Relaxed structures: I4/mcm SrS2(112) on P63/mmc WSe2(0001)

2 cells of SrS2(112) on 10 of WSe2(0001), with [11-1] along [1-100]; the film is strained by −0.8% and −4.4% in the plane and +1.5% along its normal. The learned potential PET-MAD placed the film on the substrate, for up to three pairs of terminations. DFT then relaxed up to 6 Å on each side of the interface, with the rest of the substrate held and the rest of the film rigid, and the same atoms of each slab alone.

The strained slab of I4/mcm SrS2(112) alone (56 S and 28 Sr atoms), relaxed in r2SCAN+rVV10:
84
Lattice="0 5.7146 0 -16.4966 0 0 0 0 33.6" pbc="T T F"
S -14.866 3.646 7.311
S -6.618 3.647 7.315
S -11.791 2.714 8.134
S -9.685 2.736 8.123
S -3.543 2.719 8.132
S -1.437 2.731 8.125
Sr -12.823 5.546 8.193
Sr -8.653 5.565 8.188
Sr -4.574 5.55 8.193
Sr -0.405 5.561 8.188
S -14.859 2.072 8.728
S -6.611 2.073 8.731
S -10.74 0.317 10.297
S -2.49 0.317 10.297
Sr -12.8 2.433 10.98
Sr -8.673 2.44 10.975
Sr -4.551 2.434 10.979
Sr -0.424 2.439 10.975
S -15.908 5.307 11.003
S -13.815 5.303 11.008
S -7.66 5.308 11.003
S -5.567 5.304 11.008
S -10.735 4.492 11.73
S -2.487 4.492 11.73
S -14.859 2.881 13.197
S -6.611 2.881 13.197
S -11.785 2.082 13.897
S -9.691 2.117 13.898
S -3.537 2.082 13.897
S -1.443 2.117 13.898
Sr -12.795 4.951 13.901
Sr -8.681 4.966 13.895
Sr -4.546 4.951 13.901
Sr -0.432 4.966 13.895
S -14.864 1.32 14.6
S -6.616 1.32 14.6
S -10.735 5.39 16.099
S -2.486 5.39 16.099
Sr -8.671 1.745 16.803
Sr -0.422 1.745 16.803
Sr -12.805 1.761 16.797
Sr -4.557 1.761 16.797
S -15.909 4.59 16.799
S -13.815 4.626 16.8
S -7.661 4.59 16.799
S -5.567 4.626 16.8
S -10.74 3.829 17.503
S -2.492 3.829 17.503
S -14.859 2.185 19.001
S -6.611 2.185 19.001
S -11.785 1.385 19.701
S -9.691 1.42 19.702
S -3.537 1.385 19.701
S -1.443 1.42 19.702
Sr -12.795 4.254 19.705
Sr -8.681 4.27 19.7
Sr -4.546 4.254 19.705
Sr -0.432 4.27 19.7
S -14.864 0.623 20.405
S -6.616 0.623 20.405
S -10.74 4.729 21.872
S -2.492 4.729 21.872
Sr -12.803 1.068 22.614
Sr -8.677 1.073 22.609
Sr -4.555 1.068 22.614
Sr -0.429 1.073 22.609
S -15.91 3.92 22.599
S -13.819 3.912 22.6
S -7.662 3.92 22.599
S -5.57 3.912 22.6
S -10.738 3.186 23.306
S -2.489 3.186 23.306
S -14.867 1.422 24.872
S -6.618 1.422 24.872
Sr -12.838 3.662 25.413
Sr -8.646 3.668 25.412
Sr -4.589 3.662 25.413
Sr -0.397 3.668 25.412
S -11.793 0.78 25.5
S -9.69 0.784 25.493
S -3.545 0.78 25.5
S -1.442 0.784 25.493
S -14.863 5.604 26.318
S -6.614 5.604 26.318
